Relaxed structures from a DFT study of the aqueous equilibrium [B(OH)3] + C3H4O4 ⇌ [B(C3H3O4)(OH)2(H2O)]; ligand, in any protonation state: malonate

They can include metastable forms and fragments. Learned potentials proposed many of the starting structures.

A dissolved species (1 B, 3 C, 5 H and 6 O atoms, singlet), relaxed in B3LYP-D4 in a continuum of water:
15
pbc="F F F"
B 2.086 0.235 0.16
O 0.733 0.286 -0.253
C -0.299 0.656 0.516
O -0.18 1.019 1.67
C -1.614 0.601 -0.224
C -1.895 -0.744 -0.862
O -2.342 -0.888 -1.981
O -1.634 -1.76 -0.038
H -1.605 1.365 -1.014
H -2.427 0.827 0.481
O 2.492 0.571 1.407
O 2.931 -0.186 -0.813
H -1.841 -2.609 -0.475
H 1.737 0.852 1.961
H 3.859 -0.225 -0.533

A dissolved species (1 B, 3 C, 7 H and 7 O atoms, singlet), relaxed in B3LYP-D4 in a continuum of water:
18
pbc="F F F"
B 0.003 -0.391 -1.878
O 0.218 2.036 3.757
C 0.36 1.154 2.927
O 0.845 -0.029 3.271
C -0.018 1.379 1.473
C 0.205 0.245 0.5
O -0.126 0.545 -0.726
O 0.658 -0.85 0.841
H -1.083 1.663 1.439
H 0.531 2.264 1.111
O 1.15 -1.197 -1.937
O -0.324 0.328 -3.037
O -1.257 -1.457 -1.534
H -1.206 -2.273 -2.064
H 1.363 -1.584 -1.073
H -0.062 -0.14 -3.843
H -2.145 -1.083 -1.683
H 0.888 -0.61 2.456

A dissolved species (1 B, 3 C, 3 H and 5 O atoms, singlet), relaxed in B3LYP-D4 in a continuum of water:
12
pbc="F F F"
B -0.05 -1.144 0.846
O -0.787 -1.196 -0.331
C -0.87 -0.159 -1.194
O -1.631 -0.214 -2.127
C 0.062 1 -0.942
C 0.596 1.146 0.461
O 0.594 0.028 1.224
O 1.049 2.172 0.903
H 0.941 0.843 -1.596
H -0.408 1.938 -1.265
O -0.007 -2.248 1.601
H 0.509 -2.165 2.419

A dissolved species (1 B, 3 C, 5 H and 6 O atoms, singlet), relaxed in B3LYP-D4 in a continuum of water:
15
pbc="F F F"
B 2.001 -0.065 0.866
O 0.726 0.289 0.358
C -0.449 -0.183 0.798
O -0.554 -0.968 1.718
C -1.619 0.403 0.044
C -1.465 0.328 -1.461
O -1.649 1.261 -2.216
O -1.133 -0.896 -1.874
H -1.72 1.459 0.332
H -2.532 -0.135 0.335
O 3.082 0.501 0.277
O 2.174 -0.929 1.893
H -1.05 -0.911 -2.847
H 2.868 1.106 -0.45
H 1.319 -1.261 2.226

A dissolved species with 12 outer waters (1 B, 3 C, 29 H and 18 O atoms, singlet), relaxed in B3LYP-D4 in a continuum of water:
51
pbc="F F F"
B -0.502 0.798 1.749
O -1.581 0.675 0.831
C -2.783 0.159 1.103
O -3.115 -0.23 2.206
C -3.702 0.151 -0.1
C -2.988 -0.279 -1.366
O -2.643 0.503 -2.244
O -2.763 -1.573 -1.428
H -4.072 1.179 -0.233
H -4.546 -0.517 0.11
O 0.628 1.384 1.295
O -0.62 0.46 3.062
H -2.101 -1.807 -2.183
H 0.641 1.603 0.318
H -1.497 0.073 3.251
O -2.097 -3.295 0.832
H -1.255 -2.784 0.918
H -2.549 -2.832 0.106
O 0.891 -0.861 -1.584
H 0.782 0.117 -1.556
H 1.869 -1.017 -1.628
O 0.148 -1.74 0.95
H 0.457 -1.466 0.056
H 0.932 -2.081 1.429
O 0.657 1.901 -1.29
H -0.185 2.395 -1.511
H 1.389 2.449 -1.609
O 3.569 -1.338 -1.532
H 4.108 -0.702 -2.025
H 3.815 -1.204 -0.578
O 2.292 -2.546 2.538
H 2.125 -1.89 3.266
H 2.348 -3.416 2.96
O -0.905 -2.169 -3.082
H -0.171 -1.679 -2.619
H -0.979 -1.762 -3.959
O 4.17 -1.074 1.105
H 3.596 -1.717 1.579
H 3.901 -0.21 1.489
O -1.704 3.061 -1.745
H -1.74 3.573 -2.586
H -2.188 2.227 -1.925
O 3.138 1.175 2.402
H 2.26 1.358 1.992
H 3.552 2.039 2.546
O 1.825 -0.48 4.244
H 0.926 -0.208 3.968
H 2.404 0.146 3.757
O -1.727 4.562 -4.086
H -1.393 4.055 -4.843
H -2.62 4.833 -4.353

A dissolved species with 12 outer waters (1 B, 3 C, 31 H and 19 O atoms, singlet), relaxed in B3LYP-D4 in a continuum of water:
54
pbc="F F F"
B 0.315 0.15 -2.32
O 1.717 1.701 3.386
C 2.027 1.337 2.256
O 3.127 0.646 2.053
C 1.178 1.692 1.055
C 1.359 0.83 -0.175
O 0.4 0.95 -1.038
O 2.349 0.104 -0.324
H 0.121 1.719 1.349
H 1.446 2.726 0.769
O 1.519 0.126 -3.09
O -0.786 0.733 -3.038
O -0.005 -1.274 -1.843
H -0.152 -1.912 -2.622
H 2.267 -0.224 -2.583
H -0.975 0.245 -3.87
H -0.829 -1.318 -1.209
H 3.129 0.33 1.098
O -0.938 -0.619 -5.486
H -1.607 -0.525 -6.18
H -0.153 -0.082 -5.77
O -0.084 3.059 -4.399
H -0.893 3.432 -4.78
H -0.391 2.307 -3.838
O 1.276 -1.995 2.708
H 1.922 -1.685 2.055
H 1.53 -1.545 3.546
O -3.027 0.983 -1.487
H -2.266 0.945 -2.118
H -3.817 0.841 -2.03
O 1.764 -0.559 5.061
H 1.915 0.313 4.638
H 2.554 -0.733 5.596
O -0.796 -0.346 6.035
H -0.852 -0.089 6.968
H 0.164 -0.462 5.84
O 1.292 0.944 -5.719
H 0.857 1.795 -5.494
H 1.533 0.598 -4.828
O -1.208 -0.928 2.238
H -0.294 -1.288 2.356
H -1.197 -0.058 2.702
O -2.028 -1.296 -0.315
H -1.743 -1.103 0.617
H -2.503 -0.489 -0.63
O -0.441 -2.78 -3.908
H -0.609 -2.084 -4.591
H 0.345 -3.259 -4.212
O -2.285 -2.218 4.527
H -1.82 -1.641 5.167
H -1.995 -1.857 3.661
O -1.118 1.363 3.831
H -1.103 0.858 4.674
H -0.189 1.645 3.711
